Relaxed surfaces of LiRh2Si2 (P4/mbm)

Miller indices refer to the conventional cell with roughly a = 7.0 Å, c = 2.7 Å. A slab's termination, or an adsorbate's site, needn't be the most stable one. Unless it was free, the lattice is the bulk crystal's, which may come from another functional.

A (211) slab with Li4Si2 beyond the crystal's formula (13 Li, 18 Rh and 20 Si atoms), relaxed in r2SCAN:
51
Lattice="7.5054 0 0 -1.9967 8.65 0 0 0 24.6359" pbc="T T F"
Li 7.279 0.298 7.228
Li -0.471 6.024 7.551
Li 2.423 4.638 7.677
Si 4.177 1.681 7.949
Si -0.081 3.491 8.058
Si 4.452 6.246 8.283
Rh 2.819 7.955 8.288
Rh 1.751 1.995 8.423
Si 0.44 8.368 8.428
Rh 5.099 3.928 8.566
Li 6.428 1.485 9.398
Rh -1.511 7.547 9.742
Si 3.217 3.233 9.905
Li 1.308 6.459 10.046
Si -1.055 5.208 10.092
Rh 3.715 0.856 10.266
Rh 0.798 3.655 10.385
Si 3.574 7.918 10.434
Si 1.321 1.176 10.568
Rh 3.999 5.504 10.605
Li 5.489 3.03 11.299
Rh 7.033 0.429 11.975
Si 2.187 4.807 12.042
Si 5.476 6.685 12.096
Rh 2.731 2.425 12.204
Li 0.258 8.08 12.318
Rh -0.218 5.085 12.432
Si 4.543 0.825 12.54
Si 0.327 2.703 12.594
Rh 2.986 7.081 12.66
Li 4.531 4.48 13.337
Rh 6.02 2.007 14.031
Si 1.192 6.334 14.068
Si 4.448 8.243 14.202
Rh 1.715 3.855 14.251
Rh -1.202 6.654 14.37
Si 3.568 2.303 14.544
Li 1.206 1.051 14.589
Si -0.703 4.277 14.731
Rh 2.028 8.613 14.894
Li 3.591 6.025 15.238
Rh 4.92 3.583 16.07
Rh 0.763 5.516 16.213
Si 0.077 7.792 16.208
Rh 5.203 8.205 16.348
Si 5.567 1.264 16.353
Si 2.595 4.02 16.578
Si 5.842 5.83 16.687
Li 0.091 2.872 16.959
Li 2.985 1.486 17.085
Li 2.74 7.212 17.408

A (211) slab with Li5Si2 beyond the crystal's formula (24 Li, 38 Rh and 40 Si atoms), relaxed in r2SCAN:
102
Lattice="8.8775 0 0 3.3762 14.6262 0 0 0 24.6359" pbc="T T F"
Li 10.535 7.304 7.104
Li 0.306 0.098 7.242
Li 5.801 3.916 7.63
Li 9.343 13.704 7.551
Li 7.447 11.151 7.809
Si 2.343 2.881 7.947
Rh 7.663 6.388 8.024
Si 5.227 6.493 7.997
Si 4.021 10.162 7.991
Si 6.774 13.914 8.08
Si 8.406 8.64 8.163
Si 6.75 1.52 8.31
Rh 8.784 2.727 8.28
Si 9.625 5.001 8.288
Rh 10.409 10.014 8.339
Rh 3.199 5.148 8.393
Si 11.395 12.256 8.405
Rh 4.905 12.452 8.443
Rh 4.34 1.469 8.562
Rh 5.977 8.739 8.561
Li 3.336 7.943 9.195
Li 1.664 0.728 9.394
Rh 11.053 14.373 9.778
Si 4.084 3.464 9.879
Rh 9.568 7.11 9.899
Si 5.79 10.732 9.912
Li 7.664 4.552 10.037
Si 7.03 7.17 10.104
Li 9.413 11.909 10.11
Si 8.66 14.475 10.081
Rh 1.631 3.539 10.251
Rh 3.356 10.824 10.291
Si 8.566 2.039 10.433
Rh 5.035 5.729 10.375
Rh 6.746 13.01 10.399
Si 10.331 9.34 10.475
Rh 7.854 9.489 10.482
Rh 6.116 2.162 10.622
Si 2.566 5.755 10.57
Si 4.221 13.071 10.583
Li 3.391 1.286 11.293
Li 5.048 8.575 11.266
Rh 0.533 0.369 11.979
Si 5.871 4.11 12.023
Rh 2.307 7.695 12.046
Si 7.547 11.401 12.014
Si 6.977 0.468 12.114
Si 8.674 7.797 12.066
Rh 3.432 4.092 12.193
Rh 5.114 11.415 12.237
Li 9.49 5.252 12.278
Rh 6.703 6.386 12.398
Li 11.204 12.549 12.358
Rh 8.385 13.709 12.443
Si 1.463 2.707 12.522
Si 4.27 6.399 12.622
Si 3.142 10.004 12.569
Rh 9.51 10.106 12.589
Si 5.945 13.691 12.613
Rh 7.907 2.806 12.657
Li 5.05 1.889 13.343
Li 6.769 9.226 13.369
Rh 2.324 1.012 14.014
Si 7.596 4.73 14.053
Si 9.25 12.046 14.066
Si 8.752 1.136 14.203
Rh 5.071 4.791 14.237
Rh 3.963 8.311 14.154
Si 10.363 8.461 14.161
Rh 8.461 6.977 14.345
Rh 6.782 12.072 14.26
Rh 10.185 14.262 14.385
Li 2.403 5.892 14.526
Si 4.787 10.631 14.532
Si 3.157 3.326 14.554
Li 4.152 13.249 14.599
Si 6.027 7.069 14.724
Rh 11.127 10.691 14.737
Si 7.733 14.337 14.757
Rh 9.641 3.428 14.858
Li 6.776 2.447 15.242
Li 8.481 9.858 15.441
Rh 4.1 1.705 16.074
Rh 5.84 9.062 16.075
Rh 6.912 5.349 16.192
Si 9.299 5.545 16.231
Rh 8.617 12.653 16.243
Si 1.691 1.655 16.326
Rh 10.285 7.787 16.297
Si 11.07 12.799 16.348
Rh 8.534 0.448 16.356
Si 3.41 9.161 16.473
Si 5.043 3.887 16.556
Si 7.795 7.639 16.645
Si 6.59 11.308 16.639
Rh 4.153 11.413 16.612
Si 6.097 0.293 16.689
Li 4.369 6.65 16.826
Li 6.016 13.885 17.006
Li 2.473 4.097 17.085
Li 8.134 3.077 17.394
Li 10.159 10.497 17.532

A (211) slab with Li7 beyond the crystal's formula (26 Li, 38 Rh and 38 Si atoms), relaxed in r2SCAN:
102
Lattice="7.5054 0 0 3.512 17.3 0 0 0 26.695" pbc="T T F"
Li 3.754 11.297 7.996
Li 5.66 2.935 8.17
Li 7.556 13.495 8.533
Li 8.157 7.34 8.568
Li 8.068 10.25 8.919
Li 5.879 16.644 8.945
Si 5.629 6.539 9.013
Si 3.428 15.248 8.992
Si 2.229 4.531 9.079
Rh 5.225 8.928 9.098
Si 2.851 9.062 9.147
Rh 7.153 0.363 9.189
Si 4.787 0.651 9.276
Si 0.584 2.546 9.358
Si 5.816 11.292 9.42
Rh 5.106 13.611 9.408
Rh 2.994 2.208 9.471
Rh 7.311 4.847 9.501
Rh 3.246 6.736 9.612
Rh 8.71 15.675 9.705
Li 4.56 4.393 10.247
Li 9.997 13.146 10.233
Si 6.776 14.778 10.734
Si 1.275 6.164 10.927
Rh 3.9 10.647 10.863
Rh 5.954 2.081 11.043
Si 4.449 8.182 11.132
Rh 7.246 12.376 11.084
Li 6.757 9.492 11.204
Li 1.298 0.902 11.292
Si 9.074 10.91 11.311
Si 9.944 16.955 11.293
Rh 1.685 3.765 11.374
Rh 6.35 6.596 11.415
Rh 4.346 15.405 11.411
Rh 2.012 8.474 11.464
Si 3.598 2.297 11.634
Si 4.842 12.863 11.552
Rh 7.446 17.172 11.648
Si 6.828 4.207 11.714
Li 3.544 5.942 12.305
Li 9.004 14.66 12.268
Rh 2.985 12.155 12.931
Si 7.707 7.783 13.017
Si 3.449 9.707 13.071
Rh 6.301 14.081 13.101
Si 5.677 16.463 13.145
Rh 5.007 3.508 13.198
Si 5.447 1.055 13.253
Rh 8.282 5.438 13.289
Li 5.785 11.118 13.261
Li 7.746 2.4 13.434
Rh 5.249 8.08 13.406
Si 8.084 12.463 13.442
Rh 8.524 10.011 13.497
Si 3.86 14.355 13.55
Si 2.577 3.811 13.624
Rh 10.742 16.738 13.594
Si 5.824 5.735 13.678
Rh 3.04 1.363 13.765
Li 2.482 7.577 14.39
Li 8.039 16.158 14.427
Si 6.703 9.311 14.981
Rh 9.597 13.647 15.047
Si 1.184 0.655 15.143
Si 2.428 11.222 15.061
Rh 4.014 5.045 15.231
Rh 7.181 6.922 15.28
Rh 4.341 9.754 15.321
Rh 5.192 15.414 15.284
Si 4.457 2.608 15.384
Li 4.727 12.616 15.403
Si 7.099 13.863 15.402
Li 6.774 4.026 15.492
Rh 6.285 1.142 15.611
Si 1.576 5.336 15.563
Rh 7.577 11.437 15.652
Rh 2.126 2.871 15.832
Si 4.75 7.355 15.768
Si 10.267 16.041 15.961
Li 8.971 9.125 16.448
Li 3.534 0.372 16.462
Rh 8.333 15.143 16.99
Rh 2.779 6.783 17.083
Rh 6.22 8.672 17.194
Rh 3.032 11.31 17.224
Si 7.715 2.227 17.275
Si 5.442 10.972 17.337
Rh 4.432 17.207 17.287
Si 8.744 12.867 17.419
Si 3.175 4.456 17.548
Rh 6.378 13.155 17.506
Rh 8.306 4.59 17.597
Si 3.797 8.987 17.616
Si 7.902 6.979 17.682
Li 3.659 14.174 17.75
Si 6.11 15.57 17.703
Li 5.463 3.268 17.776
Li 5.374 6.178 18.127
Li 5.975 0.023 18.162
Li 7.871 10.583 18.525
Li 2.272 2.221 18.699

A (211) slab with Li4 beyond the crystal's formula (24 Li, 40 Rh and 40 Si atoms), relaxed in r2SCAN:
104
Lattice="8.8775 0 0 3.3762 14.6262 0 0 0 28.7542" pbc="T T F"
Li 6.486 1.28 8.257
Li 1.615 0.552 9.218
Li 3.323 7.891 9.191
Li 9.301 11.799 9.835
Li 7.623 4.51 9.928
Si 4.001 3.495 10.035
Si 5.665 10.795 10.044
Rh 9.336 6.986 10.099
Si 6.901 7.112 10.059
Rh 11 14.302 10.1
Si 8.566 14.387 10.07
Si 8.413 1.928 10.248
Si 10.079 9.229 10.234
Si 2.411 5.572 10.343
Si 4.071 12.879 10.34
Rh 1.536 3.29 10.381
Rh 3.204 10.596 10.389
Rh 4.871 5.769 10.466
Rh 6.536 13.075 10.472
Rh 5.948 2.065 10.614
Rh 7.656 9.37 10.607
Li 3.326 1.265 11.257
Li 5.014 8.577 11.26
Si 5.775 4.076 11.945
Si 7.456 11.375 11.931
Rh 0.666 0.41 11.976
Rh 2.359 7.729 11.983
Si 7.016 0.498 12.189
Li 9.431 5.215 12.195
Si 8.694 7.802 12.165
Li 11.093 12.514 12.186
Rh 3.325 4.17 12.323
Rh 4.998 11.492 12.328
Rh 6.722 6.349 12.442
Rh 8.415 13.658 12.434
Si 1.439 2.657 12.532
Si 3.124 9.968 12.538
Rh 7.828 2.796 12.551
Si 4.251 6.387 12.636
Rh 9.518 10.109 12.552
Si 5.94 13.701 12.646
Li 5.032 1.907 13.343
Li 6.726 9.22 13.321
Rh 2.313 1.02 14.106
Si 7.542 4.735 14.06
Rh 4.005 8.331 14.105
Si 10.367 8.428 14.149
Si 9.225 12.04 14.058
Si 8.682 1.112 14.153
Rh 5.116 4.737 14.276
Rh 6.799 12.039 14.277
Li 2.322 5.88 14.38
Li 3.993 13.191 14.374
Rh 8.393 7.031 14.477
Rh 10.077 14.334 14.478
Si 3.134 3.333 14.601
Rh 9.504 3.425 14.648
Si 4.825 10.643 14.606
Rh 11.188 10.74 14.65
Si 5.968 7.031 14.696
Si 7.651 14.336 14.694
Li 6.784 2.537 15.411
Li 8.466 9.851 15.433
Si 9.253 5.37 16.108
Si 10.942 12.683 16.119
Rh 3.989 1.648 16.204
Si 1.5 1.787 16.222
Rh 5.674 8.962 16.202
Si 3.191 9.102 16.216
Rh 6.778 5.412 16.321
Rh 8.471 12.722 16.313
Rh 8.492 0.274 16.431
Rh 10.195 7.579 16.426
Si 4.801 3.946 16.565
Li 4.1 6.557 16.568
Si 6.498 11.269 16.59
Li 5.762 13.856 16.559
Si 6.041 0.368 16.809
Rh 2.273 4.034 16.778
Si 7.737 7.695 16.823
Rh 3.956 11.341 16.772
Li 8.49 3.18 17.497
Li 10.178 10.494 17.494
Rh 5.869 2.379 18.14
Rh 7.537 9.7 18.147
Rh 8.657 5.996 18.282
Rh 10.322 13.302 18.288
Rh 1.403 1.155 18.374
Si 2.244 6.192 18.414
Rh 3.112 8.475 18.365
Si 3.904 13.498 18.411
Si 3.403 2.517 18.506
Si 5.113 9.841 18.52
Si 7.816 0.95 18.719
Si 6.627 4.684 18.684
Rh 4.193 4.769 18.654
Si 9.528 8.276 18.71
Si 8.292 11.959 18.695
Rh 5.857 12.085 18.655
Li 7.569 14.56 18.826
Li 5.892 7.272 18.919
Li 1.324 3.893 19.536
Li 2.992 11.18 19.563
Li 5.331 3.165 20.497

A (211) slab with Li6 beyond the crystal's formula (26 Li, 40 Rh and 40 Si atoms), relaxed in r2SCAN:
106
Lattice="8.8775 0 0 3.3762 14.6262 0 0 0 28.7542" pbc="T T F"
Li 6.521 1.304 8.274
Li 7.689 11.427 8.627
Li 1.605 0.532 9.233
Li 3.347 7.923 9.223
Li 7.606 4.506 9.901
Si 4.003 3.488 10.022
Si 5.597 10.756 10.03
Si 8.568 14.338 10.019
Rh 9.345 7.003 10.081
Si 6.905 7.116 10.058
Rh 11.007 14.299 10.11
Si 10.051 9.258 10.199
Si 8.42 1.933 10.254
Si 2.418 5.581 10.346
Rh 1.54 3.293 10.378
Rh 3.181 10.577 10.416
Li 9.653 11.915 10.437
Si 4.055 12.869 10.373
Rh 6.539 13.048 10.438
Rh 4.879 5.763 10.458
Rh 5.944 2.045 10.613
Rh 7.647 9.395 10.578
Li 3.334 1.249 11.238
Li 5.018 8.565 11.293
Si 5.784 4.073 11.937
Si 7.448 11.373 11.938
Rh 0.666 0.41 11.984
Rh 2.357 7.745 11.977
Li 9.385 5.196 12.136
Si 7.011 0.503 12.195
Si 8.699 7.803 12.153
Rh 3.339 4.159 12.315
Rh 5.013 11.49 12.319
Rh 6.718 6.363 12.441
Li 11.269 12.609 12.412
Rh 8.407 13.669 12.421
Si 1.443 2.662 12.533
Rh 7.828 2.791 12.547
Si 4.237 6.38 12.622
Si 3.13 9.978 12.569
Rh 9.518 10.101 12.554
Si 5.941 13.704 12.637
Li 5.029 1.912 13.347
Li 6.736 9.219 13.334
Si 7.54 4.734 14.049
Si 9.205 12.038 14.041
Rh 2.322 1.024 14.104
Rh 4.026 8.322 14.091
Si 8.686 1.103 14.157
Si 10.378 8.425 14.154
Rh 5.117 4.75 14.277
Li 2.219 5.856 14.268
Rh 6.786 12.052 14.286
Rh 8.407 7.019 14.468
Li 4.096 13.214 14.486
Rh 10.076 14.321 14.477
Si 3.131 3.342 14.597
Si 4.814 10.646 14.6
Rh 9.495 3.421 14.65
Si 5.988 7.032 14.713
Rh 11.167 10.749 14.663
Si 7.653 14.337 14.705
Li 6.788 2.533 15.407
Li 8.456 9.852 15.42
Si 9.252 5.367 16.117
Si 10.956 12.691 16.132
Rh 3.988 1.653 16.207
Si 1.497 1.783 16.222
Rh 5.675 8.97 16.201
Si 3.185 9.093 16.185
Rh 6.785 5.401 16.333
Li 3.923 6.462 16.342
Rh 8.475 12.708 16.313
Rh 8.477 0.285 16.439
Rh 10.18 7.58 16.435
Si 4.806 3.941 16.559
Si 6.493 11.268 16.601
Li 5.808 13.875 16.618
Si 6.033 0.372 16.817
Rh 2.273 4.035 16.771
Si 7.745 7.697 16.816
Rh 3.958 11.326 16.777
Li 8.483 3.195 17.516
Li 10.175 10.506 17.461
Rh 5.872 2.4 18.141
Rh 7.546 9.676 18.176
Rh 8.654 6.023 18.317
Li 5.54 7.155 18.318
Rh 3.135 8.494 18.338
Rh 10.313 13.308 18.296
Rh 1.399 1.152 18.376
Si 2.26 6.202 18.381
Si 3.897 13.49 18.409
Si 3.397 2.512 18.5
Rh 4.185 4.772 18.644
Si 5.142 9.813 18.555
Si 7.814 0.956 18.732
Si 6.625 4.733 18.736
Si 9.596 8.314 18.724
Si 8.287 11.955 18.697
Rh 5.848 12.068 18.673
Li 7.587 14.565 18.853
Li 1.334 3.913 19.521
Li 2.968 11.148 19.531
Li 7.503 7.644 20.127
Li 5.295 3.14 20.48

A (211) slab with Li8 beyond the crystal's formula (28 Li, 40 Rh and 40 Si atoms), relaxed in r2SCAN:
108
Lattice="8.8775 0 0 3.3762 14.6262 0 0 0 28.7542" pbc="T T F"
Li 11.643 12.143 8.388
Li 5.98 4.108 8.601
Li 7.724 11.27 8.629
Li 1.66 0.606 9.263
Li 3.364 7.945 9.262
Si 5.557 10.752 9.95
Si 3.912 3.443 10.028
Si 6.897 7.08 10.019
Si 8.636 14.353 10.001
Rh 9.345 7.012 10.092
Rh 11.069 14.287 10.074
Si 8.371 1.944 10.19
Si 10.041 9.279 10.203
Rh 1.49 3.278 10.431
Li 7.934 4.62 10.412
Si 2.395 5.58 10.38
Rh 4.882 5.735 10.431
Rh 3.159 10.599 10.401
Rh 6.637 12.985 10.406
Li 9.564 11.931 10.498
Si 4.16 12.947 10.474
Rh 5.962 2.042 10.562
Rh 7.638 9.383 10.58
Li 3.354 1.233 11.282
Li 5.034 8.567 11.297
Si 5.775 4.055 11.924
Rh 0.648 0.451 11.993
Rh 2.364 7.745 11.976
Si 7.471 11.358 11.97
Si 7.001 0.498 12.16
Si 8.694 7.809 12.164
Rh 3.348 4.166 12.312
Li 9.554 5.279 12.349
Rh 5.048 11.442 12.285
Rh 6.703 6.383 12.442
Li 11.242 12.592 12.357
Rh 8.385 13.707 12.436
Rh 7.837 2.79 12.535
Rh 9.534 10.093 12.544
Si 1.457 2.678 12.592
Si 4.238 6.382 12.618
Si 3.139 9.982 12.58
Si 5.907 13.686 12.565
Li 5.051 1.913 13.341
Li 6.739 9.214 13.359
Si 7.499 4.722 14.011
Si 9.189 12.044 14.011
Rh 2.364 0.986 14.083
Rh 4.041 8.318 14.087
Si 8.69 1.121 14.169
Si 10.385 8.412 14.156
Rh 5.093 4.758 14.292
Rh 6.76 12.092 14.287
Li 2.307 5.872 14.388
Li 4.008 13.199 14.366
Rh 8.432 6.979 14.467
Rh 10.1 14.313 14.462
Si 3.127 3.324 14.585
Si 4.808 10.659 14.598
Rh 9.453 3.459 14.671
Si 6.004 7.027 14.743
Rh 11.151 10.752 14.668
Si 7.693 14.349 14.743
Li 6.765 2.532 15.413
Li 8.454 9.857 15.395
Si 10.955 12.689 16.136
Rh 3.98 1.655 16.219
Si 1.482 1.767 16.163
Si 9.286 5.385 16.189
Rh 5.659 8.978 16.21
Si 3.176 9.089 16.174
Rh 6.808 5.363 16.318
Rh 8.49 12.687 16.312
Rh 8.469 0.278 16.442
Li 3.95 6.478 16.397
Li 5.639 13.791 16.406
Rh 10.145 7.629 16.469
Si 4.816 3.947 16.594
Si 6.498 11.262 16.59
Si 6.042 0.39 16.83
Rh 2.291 3.994 16.761
Si 7.722 7.712 16.784
Rh 3.951 11.325 16.778
Li 8.463 3.212 17.472
Li 10.158 10.504 17.457
Rh 5.854 2.403 18.192
Rh 7.555 9.688 18.174
Rh 1.449 1.166 18.323
Si 2.155 6.124 18.28
Rh 8.556 6.086 18.348
Li 5.629 7.14 18.256
Rh 10.311 13.336 18.324
Li 7.259 14.451 18.342
Rh 3.157 8.471 18.353
Si 3.921 13.49 18.374
Si 3.446 2.5 18.564
Si 5.152 9.791 18.551
Si 7.905 1.002 18.726
Rh 4.124 4.783 18.68
Si 8.295 11.99 18.735
Rh 5.848 12.059 18.662
Si 6.556 4.717 18.753
Si 9.636 8.318 18.804
Li 1.279 3.839 19.491
Li 2.951 11.126 19.493
Li 7.468 7.801 20.126
Li 5.837 0.336 20.153
Li 3.55 6.928 20.366

A (211) slab with Li3 beyond the crystal's formula (13 Li, 20 Rh and 20 Si atoms), relaxed in r2SCAN:
53
Lattice="7.5054 0 0 -1.9967 8.65 0 0 0 26.695" pbc="T T F"
Li 1.182 6.398 7.546
Li 5.563 2.975 8.205
Si 2.277 4.531 8.995
Si 5.575 6.638 8.987
Rh 7.09 0.385 9.062
Si 4.725 0.559 9.169
Si 0.544 2.584 9.347
Rh 2.982 2.211 9.395
Rh -0.166 4.972 9.397
Li 0.234 8.182 9.374
Rh 3.165 6.836 9.542
Li 4.552 4.475 10.25
Rh 5.93 2.06 10.946
Si 1.257 6.212 10.907
Si 4.45 8.214 11.125
Li 1.212 0.966 11.312
Rh 1.701 3.823 11.288
Rh -1.209 6.594 11.405
Si 3.582 2.317 11.547
Rh 2.029 8.506 11.51
Si -0.66 4.191 11.584
Li 3.514 5.987 12.311
Si 0.211 7.756 12.993
Si 5.47 1.07 13.12
Rh 5.001 3.563 13.064
Li 0.258 2.434 13.348
Rh 0.728 5.397 13.268
Rh 5.298 8.122 13.427
Rh 3.021 1.305 13.631
Si 2.553 3.798 13.575
Si 5.815 5.762 13.702
Li 2.511 7.531 14.384
Si 1.177 0.677 15.112
Si 4.44 2.551 15.148
Rh 3.997 5.012 15.185
Rh -0.27 6.925 15.29
Rh 6.321 1.045 15.407
Li -0.695 3.902 15.383
Si 1.575 5.305 15.57
Rh 2.092 2.808 15.749
Si 4.768 7.306 15.788
Li 3.47 0.393 16.445
Rh 2.861 6.682 17.153
Si -0.027 2.284 17.348
Rh 5.041 2.657 17.3
Li 5.792 5.337 17.321
Rh -1.314 8.546 17.298
Si 3.298 4.309 17.526
Rh 0.932 4.483 17.633
Si 5.746 0.337 17.7
Si 0.45 6.881 17.708
Li 2.46 1.894 18.49
Li 4.843 7.12 19.15

A (211) slab with Li4 beyond the crystal's formula (24 Li, 40 Rh and 40 Si atoms), relaxed in r2SCAN:
104
Lattice="8.8775 0 0 3.3762 14.6262 0 0 0 26.695" pbc="T T F"
Li 9.337 12.122 7.536
Li 3.316 1.192 8.167
Li 5.026 8.553 8.178
Li 9.259 5.121 8.77
Si 6.898 0.382 8.989
Si 5.668 4.117 9.008
Rh 2.154 7.641 9.046
Si 8.594 7.747 9.037
Si 7.292 11.403 9.012
Rh 0.461 0.302 9.079
Si 1.201 2.556 9.205
Si 2.861 9.899 9.167
Si 4.095 6.211 9.318
Rh 3.206 3.923 9.359
Rh 6.56 6.391 9.433
Rh 4.867 11.226 9.391
Li 11.306 12.554 9.395
Si 5.764 13.512 9.351
Rh 8.242 13.688 9.413
Rh 9.332 10.035 9.546
Rh 7.65 2.668 9.573
Li 5.022 1.882 10.213
Li 6.704 9.2 10.257
Rh 2.365 1.055 10.95
Si 7.466 4.693 10.896
Rh 4.05 8.385 10.936
Si 9.139 12.013 10.917
Si 8.687 1.126 11.139
Li 2.168 5.826 11.084
Si 10.384 8.439 11.117
Rh 5.013 4.799 11.296
Rh 6.704 12.126 11.298
Rh 8.396 6.994 11.411
Li 4.075 13.247 11.363
Rh 10.08 14.304 11.409
Si 3.13 3.294 11.509
Rh 9.518 3.426 11.515
Si 4.822 10.614 11.54
Rh 11.205 10.74 11.52
Si 5.923 7.013 11.597
Si 7.626 14.337 11.61
Li 6.72 2.543 12.297
Li 8.42 9.851 12.304
Si 9.224 5.365 13.011
Si 10.897 12.679 13.014
Si 1.491 1.741 13.114
Rh 4.01 1.655 13.078
Rh 5.71 8.956 13.065
Si 3.187 9.061 13.116
Li 3.904 6.493 13.236
Rh 6.801 5.372 13.253
Rh 8.476 12.684 13.268
Rh 8.392 0.342 13.442
Rh 10.093 7.657 13.427
Li 5.788 13.848 13.459
Si 4.824 3.973 13.581
Rh 2.305 4.06 13.617
Si 6.504 11.28 13.58
Rh 3.981 11.385 13.63
Si 5.969 0.349 13.684
Si 7.672 7.662 13.682
Li 8.472 3.172 14.398
Li 10.149 10.489 14.391
Si 2.065 6.003 15.085
Si 3.768 13.327 15.098
Rh 5.675 2.289 15.18
Si 3.186 2.42 15.186
Rh 7.364 9.601 15.175
Si 4.869 9.727 15.155
Rh 8.488 6.037 15.286
Li 5.616 7.093 15.332
Rh 10.172 13.347 15.284
Rh 1.302 0.915 15.399
Rh 2.988 8.215 15.397
Si 6.505 4.589 15.556
Si 8.185 11.901 15.578
Li 7.523 14.515 15.611
Rh 3.95 4.66 15.745
Si 7.727 1.021 15.799
Si 9.43 8.328 15.778
Rh 5.641 11.955 15.759
Li 2.987 11.141 16.438
Li 1.293 3.832 16.482
Rh 7.543 3.047 17.122
Rh 9.237 10.305 17.149
Rh 3.109 1.791 17.336
Rh 10.327 6.652 17.282
Si 3.928 6.828 17.344
Li 7.263 7.786 17.3
Rh 4.825 9.115 17.304
Rh 12.009 13.949 17.262
Si 5.597 14.13 17.377
Si 5.114 3.158 17.49
Si 6.83 10.442 17.528
Rh 5.854 5.412 17.616
Rh 7.538 12.7 17.649
Si 0.647 1.598 17.687
Si 8.295 5.332 17.706
Si 2.399 8.938 17.683
Si 9.974 12.593 17.658
Li 5.933 0.594 17.925
Li 3 4.522 18.528
Li 4.666 11.787 18.517
Li 9.232 8.219 19.159

A (211) slab with Li beyond the crystal's formula (11 Li, 20 Rh and 20 Si atoms), relaxed in r2SCAN:
51
Lattice="7.5054 0 0 -1.9967 8.65 0 0 0 24.6359" pbc="T T F"
Li -1.921 8.598 7.106
Li 2.421 4.875 7.759
Si 4.206 1.589 7.995
Si 0.025 3.622 8.009
Rh -0.406 6.019 8.037
Si 4.743 6.237 8.172
Rh 2.958 7.884 8.333
Si 0.538 8.233 8.29
Rh 1.791 1.937 8.415
Rh 5.154 3.844 8.551
Li 6.528 1.449 9.192
Si 3.243 3.206 9.88
Rh -1.559 7.713 9.911
Si -1.052 5.214 10.103
Li 1.319 6.485 10.112
Rh 3.689 0.783 10.277
Rh 0.809 3.611 10.386
Rh 4.018 5.498 10.491
Si 3.597 7.95 10.478
Si 1.324 1.203 10.587
Li 5.517 2.973 11.262
Rh 6.993 0.522 12.048
Si 2.198 4.779 11.996
Si 5.467 6.703 12.079
Rh 2.749 2.416 12.225
Li 0.258 8.08 12.318
Rh -0.235 5.094 12.411
Si 4.552 0.807 12.557
Si 0.315 2.731 12.64
Rh 3.026 6.988 12.588
Li 4.502 4.537 13.374
Si 1.189 6.307 14.049
Rh 6.001 2.012 14.145
Si 4.425 8.21 14.158
Rh 1.704 3.899 14.25
Rh -1.175 6.728 14.359
Li 1.195 1.025 14.524
Si 3.565 2.297 14.533
Rh 2.076 8.447 14.725
Si -0.729 4.304 14.756
Li 3.491 6.061 15.444
Rh 4.865 3.666 16.085
Rh 0.722 5.573 16.221
Si -0.021 7.927 16.346
Rh 5.064 8.276 16.303
Si 5.276 1.273 16.464
Rh 2.919 1.491 16.599
Si 2.488 3.888 16.627
Si 5.813 5.921 16.641
Li 0.093 2.636 16.876
Li 2.438 7.562 17.53

A (211) slab with Li2Si4 beyond the crystal's formula (11 Li, 18 Rh and 22 Si atoms), relaxed in r2SCAN:
51
Lattice="7.5054 0 0 -1.9967 8.65 0 0 0 24.6359" pbc="T T F"
Li -1.805 8.521 7.158
Si 4.469 1.499 7.81
Li 2.434 4.964 7.772
Si -0.32 6.283 7.854
Si 0.021 3.709 8.118
Si 4.798 6.131 8.12
Rh 2.062 2.131 8.326
Si 0.766 8.396 8.251
Rh 3.191 7.883 8.466
Rh 5.023 3.717 8.645
Li 6.669 1.416 9.211
Si 3.164 3.305 10.041
Rh -1.468 7.482 9.957
Si -1.041 5.066 10.051
Rh 3.912 0.989 10.2
Li 1.31 6.566 10.167
Si 1.527 1.009 10.323
Rh 0.716 3.385 10.464
Rh 4.024 5.571 10.509
Si 3.651 7.988 10.692
Li 5.511 2.973 11.345
Rh 7.243 0.686 11.93
Si 2.231 4.66 11.856
Si 5.412 6.746 12.147
Rh 2.645 2.247 12.303
Rh -0.132 5.263 12.333
Li 0.258 8.08 12.318
Si 4.607 0.764 12.489
Rh 2.777 6.824 12.706
Si 0.283 2.85 12.779
Li 4.508 4.537 13.29
Si 4.371 8.173 13.944
Rh 5.995 1.94 14.127
Rh 1.798 4.125 14.172
Si 0.987 6.501 14.313
Rh -1.399 6.521 14.436
Li 1.204 0.944 14.469
Si 3.555 2.445 14.585
Si -0.65 4.205 14.595
Rh 3.982 0.028 14.679
Li 3.35 6.094 15.425
Rh 4.996 3.793 15.991
Rh 4.832 8.277 16.17
Rh 0.451 5.379 16.309
Si -0.249 7.765 16.384
Si 5.221 1.379 16.516
Si 2.492 3.801 16.518
Si 2.834 1.228 16.782
Si 5.55 6.011 16.826
Li 0.08 2.546 16.864
Li 2.322 7.639 17.477

A (211) slab with Li8Si6 beyond the crystal's formula (17 Li, 18 Rh and 24 Si atoms), relaxed in r2SCAN:
59
Lattice="7.5054 0 0 -1.9967 8.65 0 0 0 25.2521" pbc="T T F"
Li -1.546 7.895 6.807
Li 3.724 0.801 6.998
Li 0.247 3.505 6.952
Li 1.355 6.104 7.183
Si 2.814 3.287 7.321
Si -1.211 5.407 7.421
Si 3.469 7.702 7.692
Si 1.403 1.397 7.822
Rh 3.889 5.317 7.852
Li 5.417 2.997 8.474
Rh 7.009 0.403 9.177
Si 2.18 4.687 9.335
Si 5.483 6.664 9.258
Li 0.331 7.942 9.301
Si 4.651 0.63 9.559
Rh 2.946 2.24 9.608
Si 0.4 2.662 9.699
Rh -0.17 4.984 9.671
Rh 3.129 6.908 9.989
Li 4.532 4.498 10.571
Rh 5.939 2.068 11.18
Si 1.184 6.261 11.324
Li 1.289 0.928 11.534
Rh 1.68 3.845 11.521
Si 4.459 8.294 11.454
Rh -1.237 6.655 11.641
Rh 1.94 8.571 11.804
Si 3.563 2.351 11.91
Si -0.701 4.24 11.934
Li 3.512 6.008 12.626
Si 5.457 1.016 13.343
Si 0.22 7.776 13.318
Rh 5.084 3.445 13.448
Rh 0.755 5.361 13.611
Li 0.226 2.438 13.718
Rh 5.344 8.171 13.731
Si 2.565 3.722 13.798
Si 5.84 5.755 13.928
Rh 3.081 1.299 14.072
Li 2.492 7.519 14.681
Rh 3.895 5.108 15.263
Si 1.116 0.704 15.553
Rh 6.075 1.126 15.644
Rh -0.311 7.032 15.581
Si 4.37 2.736 15.693
Si 4.844 7.329 15.917
Li -0.813 4.074 15.951
Si 1.541 5.352 15.994
Rh 2.012 2.963 16.075
Li 3.603 0.369 16.778
Si 0.112 1.969 17.43
Rh 3.135 6.699 17.4
Si 3.555 4.314 17.56
Si 0.73 6.61 17.831
Si 6.206 0.079 17.931
Li 5.669 5.912 18.069
Li 5.297 2.565 18.254
Li -0.729 8.511 18.3
Li 1.065 4.121 18.445
